Relaxed structures from a DFT study of the reaction PH2* → PH* + H* (decomposition of an adsorbed fragment; the group's H moves to a surface Si atom that is two bonds from its site, and its P atom bonds to a surface Si atom that is two bonds from its site) at the two atoms of one dimer (Ge-PH2 and Ge-H) on otherwise clean Si(001)-2×1

They can include metastable forms and reference structures, such as a clean host or a free molecule. Learned potentials proposed many of the starting structures, and made any amorphous part.

A slab (Ge2H35PSi110), relaxed in r2SCAN+rVV10 with the first 64 atoms held:
148
Lattice="15.3748 0 0 0 15.3748 0 0 0 25" pbc="T T F"
H 1.922 0.789 6
H 5.766 0.789 6
H 9.609 0.789 6
H 13.453 0.789 6
H 1.922 3.055 6
H 5.766 3.055 6
H 9.609 3.055 6
H 13.453 3.055 6
H 1.922 4.633 6
H 5.766 4.633 6
H 9.609 4.633 6
H 13.453 4.633 6
H 1.922 6.899 6
H 5.766 6.899 6
H 9.609 6.899 6
H 13.453 6.899 6
H 1.922 8.476 6
H 5.766 8.476 6
H 9.609 8.476 6
H 13.453 8.476 6
H 1.922 10.742 6
H 5.766 10.742 6
H 9.609 10.742 6
H 13.453 10.742 6
H 1.922 12.32 6
H 5.766 12.32 6
H 9.609 12.32 6
H 13.453 12.32 6
H 1.922 14.586 6
H 5.766 14.586 6
H 9.609 14.586 6
H 13.453 14.586 6
Si 1.922 1.922 6.968
Si 5.766 1.922 6.968
Si 9.609 1.922 6.968
Si 13.453 1.922 6.968
Si 1.922 5.766 6.968
Si 5.766 5.766 6.968
Si 9.609 5.766 6.968
Si 13.453 5.766 6.968
Si 1.922 9.609 6.968
Si 5.766 9.609 6.968
Si 9.609 9.609 6.968
Si 13.453 9.609 6.968
Si 1.922 13.453 6.968
Si 5.766 13.453 6.968
Si 9.609 13.453 6.968
Si 13.453 13.453 6.968
Si 0 1.922 8.327
Si 3.844 1.922 8.327
Si 7.687 1.922 8.327
Si 11.531 1.922 8.327
Si 0 5.766 8.327
Si 3.844 5.766 8.327
Si 7.687 5.766 8.327
Si 11.531 5.766 8.327
Si 0 9.609 8.327
Si 3.844 9.609 8.327
Si 7.687 9.609 8.327
Si 11.531 9.609 8.327
Si 0 13.453 8.327
Si 3.844 13.453 8.327
Si 7.687 13.453 8.327
Si 11.531 13.453 8.327
Si 15.342 -0.001 9.692
Si 3.866 3.846 9.695
Si 7.63 3.849 9.699
Si 15.307 3.843 9.682
Si 11.522 3.853 9.707
Si 3.898 7.678 9.669
Si 7.669 7.683 9.676
Si 11.61 7.673 9.666
Si 15.364 7.685 9.684
Si 3.855 11.54 9.673
Si 7.636 11.534 9.675
Si 11.578 11.548 9.662
Si 15.325 11.536 9.675
Si 3.905 15.372 9.689
Si 7.668 15.372 9.696
Si 11.562 15.365 9.709
Si 1.943 0.001 10.94
Si 1.887 3.841 10.939
Si 9.654 7.649 10.903
Si 1.957 7.685 10.942
Si 1.898 11.531 10.942
Si 9.616 11.573 10.896
Si 9.56 3.879 11.011
Si 9.605 15.347 11.005
Si 13.418 3.837 11.14
Si 5.777 7.659 11.112
Si 13.487 7.682 11.133
Si 13.447 11.549 11.126
Si 5.732 11.553 11.109
Si 5.746 3.851 11.165
Si 5.794 15.37 11.157
Si 13.46 15.368 11.158
Si 9.744 9.612 12.092
Si 1.912 1.921 12.269
Si 9.586 1.925 12.301
Si 1.915 5.762 12.267
Si 1.952 9.608 12.268
Si 9.584 13.406 12.348
Si 1.912 13.454 12.267
Si 9.544 5.82 12.358
Si 5.735 9.609 12.443
Si 13.458 5.76 12.544
Si 13.508 9.621 12.507
Si 5.759 1.919 12.565
Si 13.437 1.922 12.563
Si 5.771 5.777 12.589
Si 5.762 13.44 12.571
Si 13.429 13.446 12.575
Si 7.87 9.62 13.393
Si 11.468 9.644 13.689
Si 3.725 1.814 13.807
Si 11.408 1.815 13.827
Si 0.097 2.025 13.807
Si 7.777 2.011 13.837
Si 0.104 5.654 13.808
Si 11.431 5.805 13.801
Si 3.726 5.873 13.803
Si 3.772 9.502 13.805
Si 0.133 9.717 13.791
Si 0.099 13.339 13.805
Si 11.389 13.482 13.843
Si 3.726 13.563 13.799
Si 7.76 5.775 13.939
Si 7.745 13.305 13.919
Si 2.846 3.845 14.544
Si 0.999 7.685 14.531
Si 2.868 11.526 14.535
Si 0.983 15.369 14.539
Si 10.492 3.823 14.57
Si 8.675 15.353 14.591
Ge 10.832 7.775 15.023
Ge 8.345 7.944 15.007
Si 8.439 11.235 14.971
Si 10.831 11.492 14.978
Si 10.894 15.35 15.234
Si 0.621 3.839 15.267
Si 8.285 3.856 15.257
Si 3.223 7.689 15.26
Si 0.643 11.524 15.26
Si 3.207 15.373 15.266
H 11.41 7.81 16.445
H 11.348 11.4 16.376
P 7.519 9.713 16.482
H 8.457 9.729 17.554
